Relaxed structures from a DFT study of interstitial Mo in YAl3N4 (Cm)

They can include metastable forms and reference structures, such as a clean host or a free molecule. Learned potentials proposed many of the starting structures, and made any amorphous part.

A periodic cell (Al27MoN36Y9, charge +4), relaxed in r2SCAN:
73
Lattice="0 -9.8123 0 9.1326 0 5.0285 -8.6343 -4.9061 5.0669" pbc="T T T"
Y 0.171 -6.57 0.093
Y 0.113 -3.174 0.13
N -0.604 -8.39 1.048
N 0.08 -4.866 1.358
N 0.188 -1.362 1.475
Mo 2.734 -8.101 1.983
Al 1.799 -4.856 2.082
Al 1.955 -1.716 2.122
Al 0.421 -9.37 2.287
Al -1.393 -11.43 2.512
Al -1.373 -4.863 2.51
Al -1.661 -8.059 2.56
N 4.557 -8.136 3.084
N 4.808 -1.636 3.446
N -1.09 -9.72 3.478
N -1.236 -6.518 3.471
N 4.922 -4.873 3.517
N -1.237 -3.218 3.485
N 1.286 -8.318 3.731
N 6.984 -9.771 3.948
N 1.285 -4.923 3.912
N -4.701 -13.046 3.986
N 1.317 -11.404 3.958
N -4.639 -9.79 3.971
N 7.177 -6.563 4.021
N -4.683 -6.495 3.957
Al -5.579 -11.393 4.292
Al -5.589 -4.887 4.331
Al 0.409 -6.561 4.393
Al 0.415 -3.253 4.437
Al -5.512 -8.15 4.464
Al 6.319 -1.705 4.605
Al 0.461 -9.856 4.723
Al 6.446 -4.786 4.658
Y 3.289 -8.155 4.925
Y 3.269 -11.408 5.026
Al 6.828 -8.187 5.016
Y 3.259 -4.861 4.964
Y -2.766 -13.028 5.128
Y -2.685 -9.816 5.092
Y -2.768 -6.521 5.088
N -6.157 -11.37 6.203
N 3.334 -9.749 6.343
N 3.36 -6.518 6.273
N -6.104 -4.918 6.298
N -2.337 -4.888 6.332
N 3.447 -3.242 6.34
N -2.254 -11.41 6.407
N -2.504 -8.176 6.415
N 0.194 -6.582 6.438
N 0.262 -3.255 6.426
N -5.804 -8.192 6.547
N 6.033 -11.402 6.569
N 0.181 -9.745 6.58
N 5.848 -8.123 6.644
N 6.042 -4.867 6.583
Al -0.615 -4.89 6.851
Al -0.575 -11.453 7.141
Al 4.976 -6.463 7.143
Al 4.983 -9.781 7.155
Al -0.811 -8.139 7.183
Al 5.083 -3.249 7.162
Al 1.927 -6.57 7.394
Al 1.952 -3.242 7.396
Al 1.899 -9.728 7.493
Al -3.944 -8.191 7.556
Al -3.205 -4.868 7.91
Al -3.121 -11.438 7.98
N 1.993 -4.885 8.309
N 1.91 -11.418 8.364
N 1.991 -8.123 8.515
N -1.285 -8.095 9.105
Y 0.408 -5.091 9.737

A periodic cell (Al27MoN36Y9, charge +4, atomic moments summing to 1.7 μB), relaxed in r2SCAN:
73
Lattice="0 -9.8123 0 9.1326 0 5.0285 -8.6343 -4.9061 5.0669" pbc="T T T"
Y 0.201 -6.603 0.118
Y 0.1 -3.238 0.1
N -0.594 -8.425 1.054
N 2.247 -9.761 1.26
N 0.054 -4.892 1.37
N 0.107 -1.475 1.453
Mo 2.807 -8.018 2.066
Al 1.787 -4.859 2.072
Al 1.901 -1.736 2.098
Al 0.47 -9.46 2.234
Al -1.383 -4.888 2.525
Al -1.416 -1.671 2.518
Al -1.637 -8.102 2.566
N 4.556 -8.117 3.051
N -1.067 -9.749 3.467
N -1.228 -6.554 3.475
N 4.927 -4.871 3.533
N -1.266 -3.256 3.52
N 4.799 -1.637 3.458
N 1.341 -8.338 3.699
N 1.283 -4.932 3.908
N 1.299 -1.614 3.939
N -4.724 -13.066 4.006
N -4.622 -9.794 3.982
N 6.953 -9.776 3.999
N 7.186 -6.57 4.041
N -4.699 -6.479 4.005
Al -5.573 -11.393 4.312
Al 0.429 -6.585 4.373
Al -5.65 -4.882 4.402
Al 0.403 -3.268 4.434
Al -5.506 -8.156 4.482
Al 6.304 -1.718 4.634
Al 0.47 -9.866 4.695
Al 6.448 -4.793 4.684
Y 3.36 -8.178 5.002
Al 6.861 -8.193 5.048
Y 3.252 -4.887 4.967
Y 3.245 -1.622 5.022
Y -2.663 -9.824 5.092
Y -2.758 -6.525 5.09
Y -2.789 -13.035 5.151
N -6.146 -11.316 6.183
N 3.369 -6.529 6.3
N 3.438 -3.266 6.337
N -2.235 -11.416 6.418
N 3.343 -9.789 6.36
N -2.51 -8.181 6.416
N 0.205 -6.599 6.426
N -2.322 -4.895 6.351
N 0.276 -3.259 6.421
N -5.811 -8.189 6.547
N 6.01 -11.431 6.596
N 0.193 -9.748 6.561
N 6.033 -4.882 6.604
N 5.842 -8.134 6.656
Al -0.583 -4.898 6.823
Al -0.55 -11.459 7.143
Al 4.992 -9.812 7.175
Al -0.813 -8.147 7.178
Al 4.979 -6.46 7.186
Al 5.06 -3.275 7.184
Al 1.925 -6.578 7.407
Al 1.954 -3.256 7.406
Al 1.899 -9.743 7.498
Al -3.949 -8.193 7.559
Al -3.186 -4.884 7.927
Al -3.085 -11.416 7.994
N 1.968 -4.899 8.312
N 1.91 -11.426 8.367
N 2.009 -8.137 8.507
N -1.303 -8.098 9.102
Y 0.393 -5.144 9.745

A periodic cell (Al27MoN36Y9, charge +2, atomic moments summing to 1.8 μB), relaxed in r2SCAN:
73
Lattice="0 -9.8123 0 9.1326 0 5.0285 -8.6343 -4.9061 5.0669" pbc="T T T"
N -0.172 -8.178 1.278
N 0.115 -4.968 1.312
N 0.111 -1.583 1.311
Al 1.546 -8.183 2.03
Al 1.834 -4.985 2.026
Al 1.831 -1.556 2.025
Al -1.333 -4.949 2.432
Al -1.335 -1.596 2.433
Al -1.446 -8.179 2.569
Al 5.457 -6.462 3.02
Al 5.46 -0.088 3.02
N -1.065 -3.271 3.267
N -1.322 -9.856 3.525
N -1.322 -6.501 3.526
N 4.863 -1.72 3.549
N 4.929 -8.184 3.582
N 4.862 -4.831 3.551
N -4.701 -9.817 3.924
N 1.11 -8.177 3.89
N -4.702 -6.537 3.927
N 1.32 -4.956 3.895
N 1.32 -1.584 3.894
N 7.143 -0.04 3.948
N 7.141 -6.506 3.951
N -4.625 -13.084 4.075
Al 0.508 -3.27 4.294
Al -5.627 -11.424 4.356
Al -5.549 -8.178 4.423
Al -5.629 -4.928 4.368
Al 0.327 -9.823 4.458
Al 0.328 -6.533 4.458
Al 6.416 -4.766 4.659
Al 6.416 -1.782 4.66
Y 3.131 -8.18 4.84
Al 6.467 -8.18 4.769
Y -2.447 -3.28 4.891
Y 3.235 -4.905 5.018
Y 3.236 -1.638 5.016
Y -2.84 -9.859 5.124
Y -8.51 -8.18 5.107
Y -2.839 -6.508 5.125
N -6.177 -14.625 6.247
N -6.162 -11.544 6.245
N 3.346 -9.755 6.277
N 3.347 -6.603 6.276
N -2.544 -11.575 6.418
N -2.566 -8.184 6.417
N -2.544 -4.793 6.419
N 0.127 -3.273 6.376
N 3.407 -3.272 6.381
Mo -4.528 -13.071 6.517
N 0.088 -9.808 6.474
N -5.821 -8.179 6.521
N 0.089 -6.552 6.476
N 5.987 -8.177 6.611
N 6.021 -4.9 6.565
N 6.02 -1.644 6.564
Al -0.726 -11.463 7.045
Al -0.723 -4.899 7.046
Al 5.006 -9.793 7.121
Al -0.85 -8.18 7.145
Al 5.005 -6.562 7.122
Al 5.062 -3.272 7.165
Al 1.871 -9.783 7.402
Al 1.873 -6.575 7.404
Al 1.866 -3.273 7.377
Al -4.025 -8.181 7.546
N 1.941 -11.451 8.306
N 1.94 -4.905 8.308
N 1.985 -8.18 8.415
N -1.296 -8.18 9.069
Y 0.554 -11.453 10.033
Y 0.553 -4.906 10.035

A periodic cell (Al27MoN36Y9), relaxed in r2SCAN:
73
Lattice="0 -9.8123 0 9.1326 0 5.0285 -8.6343 -4.9061 5.0669" pbc="T T T"
N 0.155 -1.637 1.305
N 0.347 -8.165 1.432
N 0.346 -4.918 1.432
Al 2.233 -8.295 1.708
Al 2.234 -4.787 1.705
Al 1.856 -1.636 2.064
Al -1.35 -1.637 2.424
Al -1.286 -8.226 2.487
Al -1.287 -4.86 2.487
Mo 0.971 -6.539 2.758
N -1.234 -9.855 3.431
N 4.715 -8.204 3.359
N 4.716 -4.884 3.36
N -1.233 -3.231 3.433
N 4.733 -1.639 3.432
N -1.131 -6.544 3.465
N -4.633 -6.538 3.823
N -4.611 -9.791 3.869
N -4.612 -3.287 3.87
N 7.163 -9.79 3.999
N 7.165 -6.541 3.98
N 7.165 -3.294 3.997
N 1.276 -1.635 3.966
Al -5.493 -11.446 4.278
Al -5.485 -8.152 4.347
Al -5.487 -4.927 4.349
Al 6.289 -8.169 4.477
N 0.914 -8.114 4.475
N 0.911 -4.971 4.479
Al 6.29 -4.914 4.478
Al 6.321 -1.636 4.489
Al 0.314 -9.836 4.584
Al 0.314 -3.246 4.584
Y 3.053 -8.131 4.861
Y 3.052 -4.948 4.86
Y -2.732 -9.817 5.047
Y -2.761 -6.544 4.971
Y -2.734 -3.273 5.047
Y 3.226 -1.637 5.04
Al 0.207 -6.543 5.079
N -5.693 -11.449 6.237
N 3.34 -9.745 6.312
N 3.328 -6.54 6.299
N 3.34 -3.338 6.314
N -2.566 -11.451 6.386
N -5.663 -8.054 6.396
N -2.523 -8.141 6.352
N -5.665 -5.029 6.4
N -2.524 -4.949 6.353
N 6.092 -8.166 6.49
N 6.092 -4.916 6.491
N 6.001 -1.635 6.464
N 0.044 -13.039 6.618
N 0.044 -9.858 6.615
N 0.032 -6.542 6.918
Al 5.059 -9.771 7.046
Al 5.055 -6.54 7.007
Al 5.058 -3.309 7.047
Al -0.905 -11.449 7.195
Al -0.896 -8.213 7.231
Al -0.896 -4.872 7.232
Al 1.86 -9.797 7.444
Al 1.859 -3.287 7.446
Al -4.04 -11.45 7.5
Al -3.953 -8.137 7.502
Al 1.908 -6.541 7.53
Al -3.954 -4.952 7.502
N 1.997 -11.445 8.404
N 2.004 -8.191 8.488
N 2.003 -4.893 8.49
Y 0.508 -11.449 10.037
Y 0.498 -14.668 10.091
Y 0.5 -8.23 10.088

A periodic cell (Al27MoN36Y9, atomic moments summing to 1.7 μB), relaxed in r2SCAN:
73
Lattice="0 -9.8123 0 9.1326 0 5.0285 -8.6343 -4.9061 5.0669" pbc="T T T"
Y 0.021 -9.744 0.054
Y 0.023 -3.341 0.051
N 0.167 -1.638 1.321
N 0.327 -8.084 1.472
N 0.326 -4.999 1.471
Al 2.318 -8.139 1.708
Al 2.321 -4.946 1.707
Al 1.878 -1.636 2.065
Al -1.361 -1.639 2.431
Al -1.356 -8.209 2.497
Al -1.357 -4.88 2.497
Mo 0.879 -6.539 2.889
N -1.249 -9.85 3.43
N 4.744 -8.189 3.38
N 4.743 -4.901 3.382
N -1.249 -3.24 3.432
N 4.752 -1.639 3.418
N -1.277 -6.546 3.505
N -4.592 -9.751 3.79
N -4.703 -6.537 3.802
N -4.593 -3.326 3.788
N 7.193 -9.775 4.033
N 7.219 -6.541 3.992
N 7.194 -3.308 4.031
N 1.266 -1.635 3.966
Al -5.411 -11.446 4.158
Al -5.506 -8.169 4.327
Al -5.507 -4.909 4.329
Al 6.308 -8.155 4.49
N 0.834 -8.059 4.499
N 0.83 -5.024 4.501
Al 6.307 -4.926 4.49
Al 6.348 -1.635 4.491
Al 0.293 -9.819 4.594
Al 0.292 -3.262 4.595
Y 3.01 -8.117 4.824
Y 3.009 -4.964 4.824
Y -2.886 -6.544 5.03
Y 3.227 -1.635 5.017
Y -2.762 -13.072 5.051
Y -2.761 -9.826 5.051
Al 0.072 -6.542 5.182
N -5.43 -11.45 6.051
N 3.331 -9.723 6.261
N 3.298 -6.541 6.274
N 3.331 -3.358 6.262
N -2.481 -11.449 6.39
N -2.501 -8.163 6.368
N -5.667 -8.114 6.397
N -5.67 -4.97 6.398
N -2.502 -4.925 6.367
N 5.998 -1.635 6.448
N 6.072 -8.153 6.466
N 6.072 -4.929 6.468
N 0.073 -13.041 6.623
N 0.072 -9.854 6.619
Al 5.056 -9.75 6.996
N 0.013 -6.54 7.003
Al 5.027 -6.54 7.001
Al 5.056 -3.332 6.995
Al -0.848 -11.447 7.197
Al -0.881 -8.234 7.267
Al -0.882 -4.848 7.267
Al 1.871 -9.79 7.421
Al 1.871 -3.295 7.423
Al -3.961 -11.45 7.488
Al -3.938 -8.161 7.517
Al 1.901 -6.542 7.547
Al -3.939 -4.928 7.516
N 2.044 -11.445 8.364
N 1.977 -8.209 8.496
N 1.976 -4.875 8.498
Y 0.574 -11.45 10.004

A periodic cell (Al27MoN36Y9, charge -2), relaxed in r2SCAN:
73
Lattice="0 -9.8123 0 9.1326 0 5.0285 -8.6343 -4.9061 5.0669" pbc="T T T"
N 0.049 -4.946 1.365
N 0.167 -1.656 1.436
N -0.208 -8.319 1.476
Al 1.737 -4.925 2.187
N 2.794 -3.301 2.272
Al 1.711 -1.7 2.448
Al -1.402 -4.926 2.529
Al -1.376 -11.461 2.559
N 2.715 -9.857 2.639
Al 1.258 -8.509 2.56
Al -1.594 -8.218 2.636
Al 4.704 -3.288 2.624
N 5.01 -8.239 3.483
N 5.039 -4.933 3.523
N -1.328 -3.318 3.497
N 4.981 -1.68 3.539
N -4.544 -12.826 3.639
N -1.496 -9.874 3.632
N -4.663 -9.706 3.64
Al -5.415 -8.063 3.628
N -1.427 -6.539 3.558
N -4.646 -6.416 3.689
Al -5.586 -11.314 4.022
N 1.097 -5.012 4.034
N 0.983 -11.493 4.209
Al -5.424 -4.62 4.207
N 0.85 -8.25 4.312
Al 6.537 -1.633 4.527
Al 6.552 -8.287 4.631
Al 0.173 -6.555 4.628
Al 6.564 -4.844 4.598
Al 0.25 -3.357 4.58
Al 0.088 -9.897 4.729
Y 3.111 -8.136 4.672
Y 3.214 -4.87 4.764
Y 3.163 -1.556 4.8
Y -8.4 -8.189 5.089
Y -2.951 -6.528 5.138
Y -8.325 -4.921 5.11
Y -2.818 -13.137 5.177
Y -8.359 -11.581 5.19
Y -3.067 -9.936 5.221
N -6.019 -11.036 5.883
N 3.349 -6.523 6.141
N 3.406 -3.241 6.138
N 3.351 -9.733 6.159
N -2.188 -11.49 6.389
N -2.583 -8.224 6.404
N 6.127 -1.588 6.423
Mo -5.438 -12.737 6.473
N 5.985 -8.144 6.481
N -2.427 -4.981 6.492
N 6.086 -4.858 6.459
N 0.17 -3.367 6.54
N 0.078 -9.777 6.635
N 0.071 -6.542 6.586
Al 5.081 -9.809 6.888
Al 5.061 -6.438 6.899
Al 5.119 -3.183 6.906
Al -0.533 -11.494 7.197
Al -0.857 -8.172 7.17
Al -0.763 -4.928 7.223
Al 1.85 -9.744 7.279
Al 1.87 -6.454 7.291
Al 1.936 -3.273 7.286
Al -3.892 -4.984 7.655
Al -3.075 -11.49 7.952
N 1.866 -11.403 8.196
N 1.969 -8.102 8.273
N 2.066 -4.853 8.289
N -1.334 -11.498 9.058
N -1.201 -8.162 9.083
N -1.163 -4.936 9.119

A periodic cell (Al27MoN36Y9, charge -2, atomic moments summing to 1.4 μB), relaxed in r2SCAN:
73
Lattice="0 -9.8123 0 9.1326 0 5.0285 -8.6343 -4.9061 5.0669" pbc="T T T"
N -0.145 -8.362 1.449
N 0.058 -4.949 1.386
N 0.164 -1.666 1.452
Al 1.767 -4.942 2.202
N 2.805 -3.295 2.306
Al 1.726 -1.698 2.445
Al 1.326 -8.557 2.525
Al -1.391 -4.926 2.539
Al -1.378 -11.469 2.568
Al -1.55 -8.24 2.605
Al 4.715 -3.261 2.649
Al 4.724 -0.061 2.648
N 2.771 -9.861 2.675
N 4.968 -8.177 3.493
Al -5.416 -8.079 3.543
N -1.411 -6.561 3.526
N -1.351 -3.319 3.523
N -1.506 -9.875 3.63
N -4.65 -9.718 3.619
N 5.104 -4.847 3.587
N -4.597 -3.088 3.628
N 4.999 -1.667 3.571
N -4.624 -6.44 3.667
Al -5.576 -11.33 4.015
N 1.081 -4.997 4.046
Al -5.488 -4.716 4.113
N 0.978 -11.491 4.206
N 0.859 -8.266 4.277
Al 6.551 -1.638 4.54
Al 6.528 -8.255 4.605
Al 0.18 -6.566 4.591
Al 6.625 -4.812 4.633
Al 0.238 -3.355 4.583
Al 0.083 -9.9 4.717
Y 3.085 -8.165 4.729
Y 3.22 -4.919 4.738
Y 3.16 -1.58 4.805
Y -2.885 -13.1 5.142
Y -8.324 -8.205 5.11
Y -2.925 -6.555 5.115
Y -8.384 -4.979 5.068
Y -8.31 -11.577 5.206
Y -3.088 -9.907 5.235
N -6.007 -10.952 5.832
N 3.386 -3.28 6.123
N 3.358 -9.768 6.181
N 3.357 -6.538 6.167
N -2.231 -11.481 6.399
N -2.576 -8.212 6.425
N 6.128 -1.611 6.431
N 6.012 -8.158 6.464
N 0.022 -6.535 6.55
N -2.533 -4.952 6.459
N 6.102 -4.858 6.474
N 0.121 -3.361 6.532
N 0.069 -9.787 6.625
Mo -5.292 -12.443 6.805
Al 5.104 -9.828 6.88
Al 5.094 -6.446 6.878
Al 5.099 -3.209 6.896
Al -0.571 -11.495 7.195
Al -0.849 -8.175 7.185
Al -0.832 -4.918 7.186
Al 1.837 -9.779 7.28
Al 1.824 -6.467 7.256
Al 1.901 -3.289 7.254
Al -3.096 -11.407 7.985
N 1.875 -11.436 8.196
N 1.961 -8.112 8.232
N 2.002 -4.873 8.24
N -1.308 -11.477 9.067
N -1.135 -8.135 9.105
N -1.219 -4.913 9.081

A periodic cell (Al27MoN36Y9, charge -4), relaxed in r2SCAN:
73
Lattice="0 -9.8123 0 9.1326 0 5.0285 -8.6343 -4.9061 5.0669" pbc="T T T"
Y 0.083 -9.702 0.054
Y 0.079 -3.229 0.052
N -0.099 -1.55 1.418
N 0.388 -8.098 1.505
N 0.386 -4.821 1.519
Al 2.395 -8.579 1.738
Al 2.158 -4.075 2.038
Al -1.56 -11.426 2.559
Al -1.324 -8.192 2.563
Al -1.355 -4.839 2.555
Al 1.345 -1.458 2.571
Mo 1.088 -6.475 2.745
N 4.809 -8.214 3.379
N 4.833 -4.917 3.401
N 4.87 -1.663 3.411
N -1.282 -6.509 3.492
N -4.65 -9.922 3.638
N -1.435 -9.786 3.552
N -4.688 -6.603 3.61
N -4.638 -3.259 3.607
N -1.435 -3.248 3.55
N 7.275 -6.56 4.036
N 7.261 -9.796 4.06
Al -5.387 -4.907 4.148
N 7.264 -3.307 4.065
Al -5.499 -11.512 4.216
Al -5.411 -8.277 4.189
N 0.828 -11.402 4.373
Al 6.35 -8.17 4.489
N 0.794 -8.053 4.468
N 0.815 -4.98 4.489
Al 6.365 -4.941 4.495
Al 6.393 -1.642 4.51
Y 2.973 -8.193 4.724
Al 0.112 -3.282 4.749
Al 0.097 -9.738 4.772
Y 3.011 -4.966 4.751
Y 3.076 -1.666 4.772
Y -8.499 -11.374 5.063
Y -3.05 -6.531 5.117
Al 0.036 -6.521 5.09
Y -3.032 -13.138 5.179
Y -3.015 -9.774 5.165
N -4.937 -4.815 5.947
N -5.025 -8.426 6.011
N -5.586 -11.737 6.147
N 3.28 -3.303 6.146
N 3.277 -9.826 6.151
N 3.337 -6.585 6.157
N -2.546 -11.445 6.415
N 6.082 -8.204 6.43
N -2.315 -8.115 6.371
N -2.287 -4.972 6.376
N 6.078 -4.919 6.431
N 5.974 -1.648 6.404
N 0.073 -13.062 6.735
N 0.062 -9.829 6.748
Al 5.004 -9.839 6.901
Al 5.063 -6.579 6.891
Al 5.014 -3.284 6.883
N 0.151 -6.55 6.972
Al -0.885 -11.453 7.232
Al -0.774 -8.194 7.304
Al -0.754 -4.893 7.306
Al 1.891 -9.843 7.408
Al 1.894 -3.285 7.404
Al -4.13 -11.464 7.485
Al -3.81 -8.189 7.501
Al 2.01 -6.574 7.492
Al -3.806 -4.962 7.495
N 1.991 -11.474 8.38
N 2.026 -8.238 8.467
N 2.032 -4.906 8.46

A periodic cell (Al27MoN36Y9, charge +6), relaxed in r2SCAN:
73
Lattice="0 -9.8123 0 9.1326 0 5.0285 -8.6343 -4.9061 5.0669" pbc="T T T"
Y -1.539 -9.801 0.998
N 0.464 -8.334 1.147
N 0.202 -4.747 1.261
N 0.468 -1.284 1.27
N 2.843 -9.825 1.847
Al 1.871 -4.803 2.069
Al 2.137 -1.713 2.193
Al 2.611 -7.989 2.496
Al -1.173 -4.831 2.463
Al -0.177 -8.096 2.931
Al -0.341 -1.672 2.945
N 4.419 -8.067 3.271
N 4.528 -1.69 3.331
N -0.859 -9.743 3.418
N -0.951 -6.503 3.368
N 4.725 -4.816 3.405
N -1.206 -3.235 3.528
N -4.485 -6.559 3.782
N -4.698 -9.929 3.904
N 7.007 -9.781 3.857
N 1.374 -8.072 4.018
N 1.37 -4.809 4.015
N 1.244 -1.736 4.007
Al 6.103 -8.115 4.189
Al 6.192 -1.691 4.179
Al 6.36 -4.869 4.293
Al -5.496 -8.165 4.397
N -5.495 -13.344 4.62
Al 0.508 -6.36 4.623
Al -5.784 -11.352 4.669
Al 0.625 -9.813 4.74
Al 0.361 -3.384 4.694
Y -2.629 -9.813 4.817
Y -3.083 -13.096 4.914
Y -2.587 -6.505 4.945
Y -8.598 -7.923 5.046
Y 3.291 -4.897 5.04
Y 8.864 -6.508 5.126
Y 3.234 -1.882 5.152
Y 3.323 -8.14 5.302
Mo -6.943 -14.327 5.395
N 5.657 -8.328 6.149
N -2.587 -11.471 6.198
N -2.598 -8.206 6.24
N 5.798 -1.578 6.15
N 3.06 -9.985 6.311
N -2.58 -4.813 6.298
N -5.774 -8.162 6.428
N 6.194 -4.98 6.417
N 0.04 -9.818 6.539
N 0.011 -6.523 6.482
N -5.765 -11.269 6.623
N 3.318 -6.371 6.581
N 0.15 -3.277 6.594
Al 5.427 -3.29 6.685
N 3.558 -3.506 6.872
Al 5.263 -6.689 7.005
Al -0.921 -11.468 7.054
Al 4.767 -9.963 7.069
Al -0.936 -8.201 7.071
Al -0.9 -4.863 7.159
Al -3.965 -11.251 7.406
Al -4.063 -8.198 7.352
Al 1.643 -6.636 7.477
Al -3.964 -4.942 7.509
Al 1.702 -9.853 7.572
Al 1.739 -13.036 7.687
Al 3.621 -5.059 8.133
N 1.984 -8.202 8.434
N 1.782 -11.413 8.631
N 1.735 -5.062 8.567
N -1.56 -11.459 8.867
N -1.41 -8.145 8.926

A periodic cell (Al27MoN36Y9, charge -3, atomic moments summing to 0.9 μB), relaxed in r2SCAN:
73
Lattice="0 -9.8123 0 9.1326 0 5.0285 -8.6343 -4.9061 5.0669" pbc="T T T"
Y 0.073 -9.692 0.067
Y 0.068 -3.213 0.058
N -0.086 -1.539 1.411
N 0.333 -8.038 1.504
N 0.352 -4.847 1.511
Al 2.423 -8.568 1.737
Al 2.163 -4.108 2.012
Al -1.391 -4.842 2.546
Al -1.552 -11.422 2.552
Al -1.374 -8.185 2.554
Al 1.353 -1.46 2.561
Mo 1.008 -6.472 2.778
N 4.797 -8.209 3.381
N 4.815 -4.935 3.399
N 4.869 -1.667 3.411
N -1.421 -9.781 3.542
N -1.302 -6.509 3.501
N -1.415 -3.249 3.535
N -4.647 -9.919 3.646
N -4.706 -6.601 3.609
N -4.636 -3.256 3.618
N 7.276 -6.563 4.024
N 7.262 -9.791 4.063
N 7.26 -3.319 4.066
Al -5.487 -11.508 4.229
Al -5.417 -8.279 4.194
Al -5.393 -4.904 4.155
N 0.848 -11.4 4.361
N 0.806 -8.03 4.449
Al 6.344 -8.168 4.49
N 0.809 -5.008 4.461
Al 6.355 -4.948 4.495
Al 6.394 -1.644 4.511
Y 2.981 -8.206 4.749
Al 0.127 -3.285 4.735
Al 0.111 -9.73 4.759
Y 3.01 -4.948 4.766
Y 3.087 -1.665 4.782
Y -8.492 -11.352 5.03
Y -3.08 -6.541 5.134
Al -0.005 -6.528 5.109
Y -3.003 -13.151 5.159
Y -2.998 -9.772 5.152
N -5.022 -8.424 6.016
N -4.93 -4.81 5.953
N -5.59 -11.712 6.197
N 3.286 -9.825 6.157
N 3.321 -6.579 6.155
N 3.289 -3.309 6.15
N -2.521 -11.454 6.39
N 6.068 -8.198 6.429
N -2.307 -8.119 6.372
N -2.276 -4.982 6.375
N 6.067 -4.923 6.43
N 5.978 -1.648 6.405
N 0.089 -13.07 6.721
N 0.076 -9.83 6.736
Al 5.011 -9.841 6.909
Al 5.048 -6.576 6.893
Al 5.021 -3.281 6.893
N 0.155 -6.553 6.979
Al -0.866 -11.458 7.215
Al -0.767 -8.203 7.308
Al -0.746 -4.894 7.311
Al 1.897 -9.843 7.411
Al 1.901 -3.289 7.409
Al -4.059 -11.473 7.47
Al -3.801 -8.197 7.501
Al 2.008 -6.574 7.511
Al -3.789 -4.961 7.497
N 2.009 -11.478 8.376
N 2.017 -8.246 8.479
N 2.022 -4.901 8.475

A periodic cell (Al27MoN36Y9, charge -1, atomic moments summing to 0.8 μB), relaxed in r2SCAN:
73
Lattice="0 -9.8123 0 9.1326 0 5.0285 -8.6343 -4.9061 5.0669" pbc="T T T"
N 0.033 -4.938 1.346
N -0.14 -8.318 1.437
N 0.147 -1.606 1.426
N 2.811 -3.245 1.615
Al 1.767 -4.886 2.055
Al 1.765 -1.681 2.315
Al -1.379 -11.447 2.537
Al 1.308 -8.577 2.518
Al -1.42 -4.92 2.488
N 2.773 -9.878 2.561
Al -1.535 -8.214 2.591
Al 4.735 -0.126 2.629
N 4.943 -8.223 3.452
N -1.336 -6.529 3.499
N 4.96 -4.942 3.457
N -1.308 -3.318 3.479
N 4.9 -1.76 3.524
N -1.434 -9.862 3.601
N -4.559 -12.847 3.678
N -4.702 -9.66 3.758
N -4.671 -6.405 3.874
N 1.229 -4.975 3.939
N 1.066 -11.52 4.119
Al -5.581 -11.307 4.075
Al -5.457 -4.626 4.224
N 0.905 -8.258 4.266
Al -5.526 -8.06 4.312
Al 0.3 -3.357 4.529
Al 6.456 -1.66 4.529
Al 6.476 -8.262 4.617
Al 0.259 -6.54 4.565
Al 6.495 -4.856 4.581
Al 0.148 -9.907 4.706
Y 3.113 -8.129 4.745
Y 3.162 -11.35 4.873
Y 3.263 -4.901 4.87
Y -8.455 -4.933 5.049
Y -2.801 -13.128 5.136
Y -8.522 -8.164 5.11
Y -2.815 -6.56 5.096
Y -8.381 -11.554 5.165
Y -2.984 -9.948 5.173
N -6.076 -11.101 5.912
N 3.35 -9.709 6.213
N 3.341 -6.545 6.226
N 3.393 -3.232 6.178
N -2.137 -11.506 6.357
N -2.54 -8.247 6.377
N 6.085 -1.569 6.445
N 5.997 -8.132 6.507
N -2.504 -4.982 6.473
N 6.024 -4.877 6.47
N 0.178 -3.381 6.503
Mo -5.327 -12.687 6.636
N 0.139 -9.774 6.626
N 0.087 -6.534 6.56
Al 5.104 -3.175 6.94
Al 5.04 -9.735 6.995
Al 5.015 -6.5 7.036
Al -0.509 -11.489 7.187
Al -0.838 -8.186 7.158
Al -0.802 -4.928 7.182
Al 1.92 -3.277 7.305
Al 1.896 -9.7 7.378
Al 1.89 -6.494 7.382
Al -3.943 -8.218 7.577
Al -3.096 -11.49 7.878
N 1.879 -11.413 8.218
N 2.052 -4.845 8.329
N 1.991 -8.088 8.425
N -1.367 -11.488 9.039
N -1.283 -8.174 9.054
N -1.283 -4.94 9.077

A periodic cell (Al27MoN36Y9, charge +1, atomic moments summing to 0.9 μB), relaxed in r2SCAN:
73
Lattice="0 -9.8123 0 9.1326 0 5.0285 -8.6343 -4.9061 5.0669" pbc="T T T"
N -0.182 -8.178 1.286
N 0.086 -4.944 1.31
N 0.088 -1.602 1.311
Al 1.563 -8.175 2.031
Al 1.812 -4.984 2.018
Al 1.812 -1.559 2.02
Al -1.349 -4.939 2.438
Al -1.349 -1.604 2.439
Al -1.446 -8.178 2.586
Al 5.433 -6.502 3.014
Al 5.437 -0.053 3.017
N -1.078 -3.27 3.287
N -1.328 -9.859 3.532
N -1.329 -6.494 3.534
N 4.872 -4.839 3.537
N 4.874 -1.716 3.538
N 4.976 -8.185 3.678
N -4.702 -9.82 3.928
N 1.096 -8.175 3.891
N -4.703 -6.534 3.928
N 1.309 -4.954 3.893
N 1.31 -1.585 3.894
N -4.651 -13.081 4.008
N 7.162 -6.502 3.954
N 7.166 -0.049 3.954
Al 0.491 -3.27 4.319
Al -5.62 -11.44 4.377
Al -5.545 -8.178 4.427
Al -5.619 -4.913 4.379
Al 0.323 -9.822 4.461
Al 0.322 -6.53 4.462
Al 6.426 -4.782 4.642
Al 6.427 -1.768 4.644
Y 3.135 -8.177 4.824
Al 6.496 -8.181 4.795
Y -2.495 -3.284 4.886
Y -8.555 -11.45 5.02
Y -8.554 -4.906 5.021
Y 3.239 -4.915 4.994
Y 3.239 -1.627 4.993
Y -2.843 -9.881 5.136
Y -8.517 -8.179 5.087
Y -2.845 -6.489 5.138
N -6.222 -11.525 6.227
N -6.221 -4.83 6.232
N 3.349 -9.752 6.272
N 3.349 -6.602 6.272
N 3.399 -3.271 6.34
N -2.503 -11.584 6.427
N -2.564 -8.185 6.405
N -2.501 -4.79 6.43
N 0.151 -3.274 6.385
Mo -4.493 -13.086 6.518
N 0.095 -9.805 6.473
N -5.826 -8.178 6.524
N 0.097 -6.555 6.476
N 5.994 -8.177 6.639
N 6.014 -4.899 6.555
N 6.015 -1.642 6.554
Al -0.714 -11.469 7.058
Al 5.005 -9.793 7.124
Al -0.848 -8.181 7.136
Al 5.004 -6.561 7.124
Al -0.711 -4.895 7.06
Al 5.046 -3.27 7.148
Al 1.878 -9.786 7.399
Al 1.88 -6.572 7.401
Al 1.879 -3.273 7.37
Al -4.016 -8.183 7.546
N 1.944 -11.451 8.299
N 1.946 -4.905 8.301
N 1.996 -8.18 8.411
N -1.3 -8.181 9.055
